Relaxed crystal structures

SrGeO4H2 (I-42d), relaxed in r2SCAN:
{"group": "I-42d", "cell": {"a": 7.33, "c": 6.723}, "sites": [["Sr", "4a", 0, 0, 0], ["Ge", "4b", 0, 0, 0.5], ["O", "16e", 0.0872, 0.1719, 0.3438], ["H", "8d", 0.6747, 0.25, 0.125]]}

SrH2SiO4 (I-42d), relaxed in r2SCAN:
{"group": "I-42d", "cell": {"a": 7.202, "c": 6.554}, "sites": [["Sr", "4a", 0, 0, 0], ["Si", "4b", 0, 0, 0.5], ["O", "16e", 0.0832, 0.1644, 0.3535], ["H", "8d", 0.6676, 0.25, 0.125]]}

SrSi(BO3)2 (I-42d), relaxed in r2SCAN:
{"group": "I-42d", "cell": {"a": 8.407, "c": 6.772}, "sites": [["Sr", "4a", 0, 0, 0], ["Si", "4b", 0, 0, 0.5], ["O", "16e", 0.1113, 0.1009, 0.3511], ["B", "8d", 0.6939, 0.25, 0.125], ["O", "8d", 0.8492, 0.25, 0.125]]}

SrSiO3 (I-4), relaxed in r2SCAN:
{"group": "I-4", "cell": {"a": 9.27, "c": 7.022}, "sites": [["Sr", "8g", 0.2763, 0.4265, 0.1304], ["Si", "8g", 0.2033, 0.0797, 0.0924], ["O", "8g", 0.068, 0.1934, 0.0378], ["O", "8g", 0.1611, 0.0433, 0.3075], ["O", "8g", 0.3408, 0.1611, 0.0076]]}

SrCa(OH)4 (I41/a), relaxed in r2SCAN:
{"group": "I4_1/a", "origin": 1, "cell": {"a": 6.477, "c": 10.767}, "sites": [["Ca", "4a", 0, 0, 0], ["Sr", "4b", 0, 0, 0.5], ["O", "16f", 0.2626, 0.3082, 0.168], ["H", "16f", 0.2331, 0.2652, 0.0837]]}

SrH2SiO4 (P4bm), relaxed in r2SCAN:
{"group": "P4bm", "cell": {"a": 6.098, "c": 4.671}, "sites": [["Sr", "2a", 0, 0, 0], ["H", "4c", 0.2382, 0.7382, 0.4777], ["Si", "2b", 0.5, 0, 0.5495], ["O", "4c", 0.1516, 0.6516, 0.3262], ["O", "4c", 0.3429, 0.8429, 0.735]]}

BaSrB2O5 (P4/nbm), relaxed in r2SCAN:
{"group": "P4/nbm", "origin": 1, "cell": {"a": 5.656, "c": 7.115}, "sites": [["Sr", "2a", 0, 0, 0], ["Ba", "2b", 0, 0, 0.5], ["O", "2d", 0, 0.5, 0.5], ["B", "4h", 0, 0.5, 0.2923], ["O", "8m", 0.1547, 0.6547, 0.2184]]}

RaSrB2O5 (P4/nbm), relaxed in r2SCAN:
{"group": "P4/nbm", "origin": 1, "cell": {"a": 5.754, "c": 7.125}, "sites": [["Sr", "2a", 0, 0, 0], ["Ra", "2b", 0, 0, 0.5], ["O", "2d", 0, 0.5, 0.5], ["B", "4h", 0, 0.5, 0.2908], ["O", "8m", 0.1518, 0.6518, 0.2161]]}

Sr2B2O5 (P4/nbm), relaxed in r2SCAN:
{"group": "P4/nbm", "origin": 1, "cell": {"a": 5.495, "c": 7.112}, "sites": [["Sr", "2a", 0, 0, 0], ["Sr", "2b", 0, 0, 0.5], ["O", "2d", 0, 0.5, 0.5], ["B", "4h", 0, 0.5, 0.2949], ["O", "8m", 0.1598, 0.6598, 0.223]]}

BaSrB2O5 (I4/mcm), relaxed in r2SCAN:
{"group": "I4/mcm", "cell": {"a": 5.65, "c": 14.274}, "sites": [["Sr", "4a", 0, 0, 0.25], ["Ba", "4c", 0, 0, 0], ["O", "4d", 0, 0.5, 0], ["B", "8g", 0, 0.5, 0.1041], ["O", "16l", 0.1546, 0.6546, 0.1411]]}
